Relaxed structures: Ca2Ru3CoGe4

In Ca2Ru3CoGe4, one Ru atom in 9 (site 1 of 3) was replaced by Fe or Os. All runs used one cell of 30 atoms, in which the atoms and the lattice relaxed.

Ca2Ru3CoGe4 (P-4m2), relaxed in r2SCAN:
{"group": "P-4m2", "cell": {"a": 4.162, "c": 10.139}, "sites": [["Ca", "2g", 0, 0.5, 0.7517], ["Co", "1a", 0, 0, 0], ["Ge", "2g", 0, 0.5, 0.1155], ["Ge", "2g", 0, 0.5, 0.3787], ["Ru", "1b", 0.5, 0.5, 0], ["Ru", "1c", 0.5, 0.5, 0.5], ["Ru", "1d", 0, 0, 0.5]]}

Ca2Ru3CoGe4 (P-4m2), relaxed in HSE06:
{"group": "P-4m2", "cell": {"a": 4.21, "c": 9.898}, "sites": [["Ca", "2g", 0, 0.5, 0.75], ["Co", "1a", 0, 0, 0], ["Ge", "2g", 0, 0.5, 0.112], ["Ge", "2g", 0, 0.5, 0.3844], ["Ru", "1b", 0.5, 0.5, 0], ["Ru", "1c", 0.5, 0.5, 0.5], ["Ru", "1d", 0, 0, 0.5]]}

Ca2Ru3CoGe4 (started in P-4m2), relaxed in HSE12s:
{"group": "C222", "cell": {"a": 5.977, "b": 5.978, "c": 9.786}, "sites": [["Ca", "4k", 0.25, 0.25, 0.7504], ["Co", "2a", 0, 0, 0], ["Ge", "4k", 0.25, 0.25, 0.1102], ["Ge", "4k", 0.25, 0.25, 0.3862], ["Ru", "2b", 0, 0.5, 0], ["Ru", "2c", 0, 0.5, 0.5], ["Ru", "2d", 0, 0, 0.5]]}

Fe substituting for Ru (site 1 of 3) in Ca2Ru3CoGe4 (P-4m2), 1 in 9, relaxed in r2SCAN:
{"group": "C222", "cell": {"a": 5.855, "b": 17.565, "c": 10.148}, "sites": [["Ca", "4k", 0.25, 0.25, 0.7536], ["Ca", "8l", 0.2492, 0.0831, 0.2464], ["Co", "2a", 0, 0, 0], ["Co", "4g", 0, 0.334, 0], ["Fe", "2b", 0, 0.5, 0], ["Ge", "4k", 0.25, 0.25, 0.1141], ["Ge", "4k", 0.25, 0.25, 0.3774], ["Ge", "8l", 0.2419, 0.4195, 0.8873], ["Ge", "8l", 0.2498, 0.0833, 0.6235], ["Ru", "2c", 0, 0.5, 0.5], ["Ru", "2d", 0, 0, 0.5], ["Ru", "4g", 0, 0.1649, 0], ["Ru", "4h", 0, 0.1665, 0.5], ["Ru", "4h", 0, 0.3336, 0.5]]}

Fe substituting for Ru (site 1 of 3) in Ca2Ru3CoGe4 (P-4m2), 1 in 9, relaxed in PBEsol (doubtful: it relaxed to a cell whose proportions differ from the given one's by over 8%):
{"group": "C222", "cell": {"a": 5.806, "b": 17.423, "c": 10.125}, "sites": [["Ca", "4k", 0.25, 0.25, 0.7535], ["Ca", "8l", 0.249, 0.0831, 0.2467], ["Co", "2a", 0, 0, 0], ["Co", "4g", 0, 0.3339, 0], ["Fe", "2b", 0, 0.5, 0], ["Ge", "4k", 0.25, 0.25, 0.1156], ["Ge", "4k", 0.25, 0.25, 0.3749], ["Ge", "8l", 0.2418, 0.4195, 0.886], ["Ge", "8l", 0.25, 0.0833, 0.6261], ["Ru", "2c", 0, 0.5, 0.5], ["Ru", "2d", 0, 0, 0.5], ["Ru", "4g", 0, 0.1649, 0], ["Ru", "4h", 0, 0.1664, 0.5], ["Ru", "4h", 0, 0.3336, 0.5]]}

Fe substituting for Ru (site 1 of 3) in Ca2Ru3CoGe4 (P-4m2), 1 in 9, relaxed in HSE06:
{"group": "C222", "cell": {"a": 5.929, "b": 17.786, "c": 9.888}, "sites": [["Ca", "4k", 0.25, 0.25, 0.7516], ["Ca", "8l", 0.2499, 0.0829, 0.2475], ["Co", "2a", 0, 0, 0], ["Co", "4g", 0, 0.3335, 0], ["Fe", "2b", 0, 0.5, 0], ["Ge", "4k", 0.25, 0.25, 0.1106], ["Ge", "4k", 0.25, 0.25, 0.3834], ["Ge", "8l", 0.2416, 0.4196, 0.8913], ["Ge", "8l", 0.2495, 0.0834, 0.6175], ["Ru", "2c", 0, 0.5, 0.5], ["Ru", "2d", 0, 0, 0.5], ["Ru", "4g", 0, 0.1649, 0], ["Ru", "4h", 0, 0.1665, 0.5], ["Ru", "4h", 0, 0.3336, 0.5]]}

Os substituting for Ru (site 1 of 3) in Ca2Ru3CoGe4 (P-4m2), 1 in 9, relaxed in r2SCAN:
{"group": "C222", "cell": {"a": 5.886, "b": 17.658, "c": 10.15}, "sites": [["Ca", "4k", 0.25, 0.25, 0.7521], ["Ca", "8l", 0.2499, 0.0833, 0.2486], ["Co", "2a", 0, 0, 0], ["Co", "4g", 0, 0.3337, 0], ["Ge", "4k", 0.25, 0.25, 0.1151], ["Ge", "4k", 0.25, 0.25, 0.3784], ["Ge", "8l", 0.249, 0.0835, 0.8834], ["Ge", "8l", 0.25, 0.0834, 0.621], ["Os", "2b", 0, 0.5, 0], ["Ru", "2c", 0, 0.5, 0.5], ["Ru", "2d", 0, 0, 0.5], ["Ru", "4g", 0, 0.1668, 0], ["Ru", "4h", 0, 0.1668, 0.5], ["Ru", "4h", 0, 0.3332, 0.5]]}

Os substituting for Ru (site 1 of 3) in Ca2Ru3CoGe4 (P-4m2), 1 in 9, relaxed in PBEsol (doubtful: it relaxed to a cell whose proportions differ from the given one's by over 8%):
{"group": "C222", "cell": {"a": 5.834, "b": 17.507, "c": 10.138}, "sites": [["Ca", "4k", 0.25, 0.25, 0.752], ["Ca", "8l", 0.25, 0.4167, 0.2487], ["Co", "2a", 0, 0, 0], ["Co", "4g", 0, 0.3338, 0], ["Ge", "4k", 0.25, 0.25, 0.1164], ["Ge", "4k", 0.25, 0.25, 0.3756], ["Ge", "8l", 0.2487, 0.0836, 0.8819], ["Ge", "8l", 0.25, 0.0834, 0.6237], ["Os", "2b", 0, 0.5, 0], ["Ru", "2c", 0, 0.5, 0.5], ["Ru", "2d", 0, 0, 0.5], ["Ru", "4g", 0, 0.1668, 0], ["Ru", "4h", 0, 0.1669, 0.5], ["Ru", "4h", 0, 0.3331, 0.5]]}

Os substituting for Ru (site 1 of 3) in Ca2Ru3CoGe4 (P-4m2), 1 in 9, relaxed in HSE06:
{"group": "C222", "cell": {"a": 5.953, "b": 17.856, "c": 9.914}, "sites": [["Ca", "4k", 0.25, 0.25, 0.7506], ["Ca", "8l", 0.2498, 0.0833, 0.2503], ["Co", "2a", 0, 0, 0], ["Co", "4g", 0, 0.3337, 0], ["Ge", "4k", 0.25, 0.25, 0.1114], ["Ge", "4k", 0.25, 0.25, 0.3841], ["Ge", "8l", 0.249, 0.0835, 0.8863], ["Ge", "8l", 0.2499, 0.0834, 0.6153], ["Os", "2b", 0, 0.5, 0], ["Ru", "2c", 0, 0.5, 0.5], ["Ru", "2d", 0, 0, 0.5], ["Ru", "4g", 0, 0.1667, 0], ["Ru", "4h", 0, 0.1669, 0.5], ["Ru", "4h", 0, 0.3332, 0.5]]}

Os substituting for Ru (site 1 of 3) in Ca2Ru3CoGe4 (P-4m2), 1 in 9, relaxed in HSE12s:
{"group": "C222", "cell": {"a": 5.977, "b": 17.928, "c": 9.806}, "sites": [["Ca", "4k", 0.25, 0.25, 0.7507], ["Ca", "8l", 0.2498, 0.0834, 0.25], ["Co", "2a", 0, 0, 0], ["Co", "4g", 0, 0.3337, 0], ["Ge", "4k", 0.25, 0.25, 0.1096], ["Ge", "4k", 0.25, 0.25, 0.3859], ["Ge", "8l", 0.2489, 0.0835, 0.8879], ["Ge", "8l", 0.2499, 0.0834, 0.6135], ["Os", "2b", 0, 0.5, 0], ["Ru", "2c", 0, 0.5, 0.5], ["Ru", "2d", 0, 0, 0.5], ["Ru", "4g", 0, 0.1667, 0], ["Ru", "4h", 0, 0.1668, 0.5], ["Ru", "4h", 0, 0.3332, 0.5]]}
